Relaxed structures from a DFT study of the Al adatom on Al/Cu-terminated D513 Cu2Al3(10-10)

They can include metastable forms and reference structures, such as a clean host or a free molecule. Learned potentials proposed many of the starting structures, and made any amorphous part.

The clean face (8 Al and 6 Cu atoms), relaxed in r2SCAN with the first 5 atoms held:
14
Lattice="4.1017 0 0 0 4.9917 0 0 0 23" pbc="T T F"
Al 2.051 1.748 6.5
Cu 2.051 4.195 6.5
Cu 0 0.797 7.684
Al 0 3.243 7.684
Al 2.051 0 8.868
Al 0 1.778 10.043
Cu 0 4.244 10.111
Cu 2.051 0.771 11.246
Al 2.051 3.238 11.354
Al 0 0.013 12.463
Al 2.051 1.759 13.739
Cu 2.051 4.271 13.738
Cu 0 0.731 14.709
Al 0 3.225 14.774

A slab (48 Al and 36 Cu atoms), relaxed in r2SCAN with the first 30 atoms held:
84
Lattice="12.3051 0 0 0 9.9833 0 0 0 23" pbc="T T F"
Al 2.051 1.748 6.5
Al 6.153 1.748 6.5
Al 10.254 1.748 6.5
Cu 2.051 4.195 6.5
Cu 6.153 4.195 6.5
Cu 10.254 4.195 6.5
Al 2.051 6.74 6.5
Al 6.153 6.74 6.5
Al 10.254 6.74 6.5
Cu 2.051 9.186 6.5
Cu 6.153 9.186 6.5
Cu 10.254 9.186 6.5
Cu 0 0.797 7.684
Cu 4.102 0.797 7.684
Cu 8.203 0.797 7.684
Al 0 3.243 7.684
Al 4.102 3.243 7.684
Al 8.203 3.243 7.684
Cu 0 5.789 7.684
Cu 4.102 5.789 7.684
Cu 8.203 5.789 7.684
Al 0 8.235 7.684
Al 4.102 8.235 7.684
Al 8.203 8.235 7.684
Al 2.051 0 8.868
Al 6.153 0 8.868
Al 10.254 0 8.868
Al 2.051 4.992 8.868
Al 6.153 4.992 8.868
Al 10.254 4.992 8.868
Al 0 1.777 10.046
Al 4.102 1.777 10.046
Al 8.203 1.777 10.046
Al 0 6.769 10.046
Al 4.102 6.769 10.046
Al 8.203 6.769 10.046
Cu 0 4.244 10.123
Cu 4.102 4.244 10.123
Cu 8.203 4.244 10.123
Cu 0 9.235 10.123
Cu 4.102 9.235 10.123
Cu 8.203 9.235 10.123
Cu 2.051 0.769 11.253
Cu 6.153 0.769 11.253
Cu 10.254 0.769 11.253
Cu 2.051 5.761 11.253
Cu 6.153 5.761 11.253
Cu 10.254 5.761 11.253
Al 2.051 3.236 11.374
Al 6.153 3.236 11.374
Al 10.254 3.236 11.374
Al 2.051 8.228 11.374
Al 6.153 8.228 11.374
Al 10.254 8.228 11.374
Al 0 0.017 12.483
Al 4.102 0.017 12.483
Al 8.203 0.017 12.483
Al 0 5.008 12.483
Al 4.102 5.008 12.483
Al 8.203 5.008 12.483
Al 2.051 1.755 13.764
Al 6.153 1.755 13.764
Al 10.254 1.755 13.764
Cu 2.051 4.269 13.763
Cu 6.153 4.269 13.763
Cu 10.254 4.269 13.763
Al 2.051 6.747 13.764
Al 6.153 6.747 13.764
Al 10.254 6.747 13.764
Cu 2.051 9.261 13.763
Cu 6.153 9.261 13.763
Cu 10.254 9.261 13.763
Cu 0 0.729 14.729
Cu 4.102 0.729 14.729
Cu 8.203 0.729 14.729
Cu 0 5.72 14.729
Cu 4.102 5.72 14.729
Cu 8.203 5.72 14.729
Al 0 3.223 14.802
Al 4.102 3.223 14.802
Al 8.203 3.223 14.802
Al 0 8.214 14.802
Al 4.102 8.214 14.802
Al 8.203 8.214 14.802

A slab (49 Al and 36 Cu atoms), relaxed in r2SCAN with the first 30 atoms held:
85
Lattice="12.3051 0 0 0 9.9833 0 0 0 23" pbc="T T F"
Al 2.051 1.748 6.5
Al 6.153 1.748 6.5
Al 10.254 1.748 6.5
Cu 2.051 4.195 6.5
Cu 6.153 4.195 6.5
Cu 10.254 4.195 6.5
Al 2.051 6.74 6.5
Al 6.153 6.74 6.5
Al 10.254 6.74 6.5
Cu 2.051 9.186 6.5
Cu 6.153 9.186 6.5
Cu 10.254 9.186 6.5
Cu 0 0.797 7.684
Cu 4.102 0.797 7.684
Cu 8.203 0.797 7.684
Al 0 3.243 7.684
Al 4.102 3.243 7.684
Al 8.203 3.243 7.684
Cu 0 5.789 7.684
Cu 4.102 5.789 7.684
Cu 8.203 5.789 7.684
Al 0 8.235 7.684
Al 4.102 8.235 7.684
Al 8.203 8.235 7.684
Al 2.051 0 8.868
Al 6.153 0 8.868
Al 10.254 0 8.868
Al 2.051 4.992 8.868
Al 6.153 4.992 8.868
Al 10.254 4.992 8.868
Al 4.131 1.767 10.047
Al 12.276 1.767 10.046
Al 4.112 6.762 10.041
Al 12.295 6.762 10.041
Al 8.203 1.784 10.053
Cu 4.121 4.239 10.101
Cu 12.286 4.239 10.102
Cu 8.203 4.252 10.142
Al 8.203 6.776 10.05
Cu 4.107 9.223 10.104
Cu 8.203 9.24 10.141
Cu 12.3 9.223 10.104
Cu 2.051 0.748 11.245
Al 2.051 3.213 11.226
Cu 2.051 5.751 11.239
Cu 6.157 0.781 11.271
Cu 10.25 0.781 11.271
Cu 6.168 5.768 11.256
Cu 10.239 5.768 11.256
Al 2.051 8.216 11.308
Al 6.163 3.242 11.388
Al 10.244 3.242 11.388
Al 6.155 8.229 11.38
Al 10.252 8.229 11.381
Al 8.203 0.012 12.507
Al 4.142 5.027 12.483
Al 8.203 5.004 12.511
Al 12.264 5.027 12.484
Al 4.113 9.976 12.461
Al 12.294 9.975 12.461
Cu 2.051 4.237 13.449
Al 2.051 1.783 13.686
Al 2.051 6.739 13.679
Cu 2.051 9.265 13.719
Al 6.145 1.775 13.805
Al 10.262 1.775 13.804
Cu 6.145 4.277 13.796
Cu 10.262 4.277 13.797
Al 6.162 6.756 13.781
Al 10.245 6.756 13.781
Cu 6.14 9.273 13.794
Cu 10.267 9.273 13.794
Cu 0.035 0.748 14.708
Cu 4.066 0.748 14.708
Cu 8.204 0.74 14.746
Al 8.203 3.237 14.842
Al 0.063 3.265 14.834
Al 4.039 3.265 14.833
Cu 0.018 5.737 14.803
Cu 4.084 5.737 14.802
Cu 8.203 5.733 14.753
Al 0.026 8.213 14.777
Al 4.076 8.213 14.777
Al 8.204 8.229 14.853
Al 2.051 4.954 15.922
